Relaxed point defects in ZnAsSi5Al2Cu3P12 (I-4)

Each is one defect in a periodic cell, named by the atoms that it adds and removes. Nearby atoms may have rearranged, and its site needn't be the most stable one. Unless it was free, the lattice is the bulk crystal's, which may come from another functional.

One Cu vacancy (Al10As5Cu14P60Si25Zn5), relaxed in r2SCAN:
119
Lattice="-10.6605 5.3303 0 -5.3303 -10.6605 0 23.9862 7.9954 15.6791" pbc="T T T"
As -7.994 -7.993 -0.001
Zn -10.661 -5.332 0
Zn -5.333 -5.332 0
As -13.327 -2.67 -0.001
As -7.999 -2.665 0
As -2.665 -2.667 0
Zn -10.661 -0.004 -0.001
Zn -5.33 0.001 -0.001
As -7.991 2.662 0
Zn -10.658 5.329 0
P -3.985 -9.333 1.398
P -6.675 -6.661 1.398
P -9.319 -4.002 1.398
P -3.985 -4.003 1.395
P -12.011 -1.331 1.394
P -6.676 -1.33 1.393
P -1.345 -1.331 1.394
P -9.314 1.327 1.392
P -3.98 1.328 1.394
P -6.672 3.999 1.398
Cu -7.996 -5.331 2.648
Cu -2.672 -5.336 2.649
Si -10.67 -2.668 2.626
Si -5.332 -2.666 2.621
Si 0.002 -2.666 2.621
Cu -7.995 -0.001 2.646
Cu -2.657 0.003 2.648
Cu 2.666 -0.002 2.648
Si -5.32 2.666 2.626
Si 0 2.664 2.631
P 1.265 -6.619 3.886
P -6.595 -4.045 3.889
P -1.271 -4.044 3.885
P -4.059 -1.288 3.885
P 1.265 -1.288 3.889
P -6.595 1.286 3.887
P -1.265 1.286 3.901
P 4.049 1.291 3.9
P -4.049 4.037 3.9
P 1.265 4.042 3.901
Si -0.008 -5.335 5.249
Al -2.665 -2.667 5.235
Al 2.668 -2.661 5.225
Si -5.322 0.003 5.249
Si 5.33 -0.001 5.246
Al -2.668 7.99 5.225
Si 0.027 0.016 5.273
Al 2.626 2.639 5.268
Al -2.627 2.69 5.268
Si -0.027 5.312 5.272
P 4.036 -6.616 6.583
P 1.294 -4.047 6.583
P -1.296 -1.279 6.584
P 4.039 -1.286 6.589
P -4.023 1.28 6.588
P 6.621 1.284 6.589
P 4.023 4.048 6.588
P 1.296 6.606 6.584
P 1.234 1.316 6.651
P -1.234 4.011 6.652
Cu 0.003 -2.66 7.84
Cu 5.337 -2.669 7.84
Si 2.649 0.019 7.813
Si 8.011 -0.022 7.812
Cu 5.324 2.667 7.84
Cu 10.657 2.657 7.84
Si 7.995 5.329 7.839
Si -2.645 0.015 7.867
Si 2.645 5.312 7.867
P 9.312 -3.9 9.028
P 1.348 3.897 9.028
P 1.384 -1.359 9.091
P 6.718 -1.371 9.095
P 3.942 1.368 9.095
P 9.277 1.356 9.091
P 6.711 3.958 9.096
P 12.04 3.955 9.09
P 3.95 6.703 9.09
P 9.28 6.7 9.096
Si 8.012 -2.694 10.406
Al -0.025 0.038 10.411
Al 5.33 -0.001 10.444
Al 10.686 -0.04 10.411
Si 2.648 2.692 10.407
Si 7.999 2.656 10.429
Si 13.325 2.664 10.433
Si 7.991 8.003 10.43
Al 5.326 5.332 10.454
Al 10.665 5.326 10.454
P 12.039 -3.931 11.779
P 9.282 -1.402 11.778
P 6.708 1.393 11.794
P 12.033 1.383 11.778
P 3.952 3.929 11.79
P 9.283 3.929 11.792
P 14.618 3.945 11.779
P 6.708 6.73 11.793
P 12.039 6.729 11.79
P 9.283 9.265 11.794
Cu 7.999 -0.008 13.03
Cu 13.326 -0.001 13.031
Cu 7.995 5.329 13.033
Cu 13.325 5.328 13.031
Cu 18.652 5.336 13.03
Si 15.99 7.994 13.048
Si 5.33 2.665 13.058
Si 10.663 2.654 13.053
Si 15.988 2.673 13.053
Si 10.66 7.992 13.058
P 17.327 -1.32 14.286
P 9.325 1.313 14.285
P 14.655 1.322 14.28
P 11.996 4.005 14.281
P 17.326 4.014 14.285
P 9.324 6.648 14.286
P 14.655 6.649 14.282
P 19.985 6.649 14.285
P 11.996 9.339 14.284
P 17.326 9.338 14.281
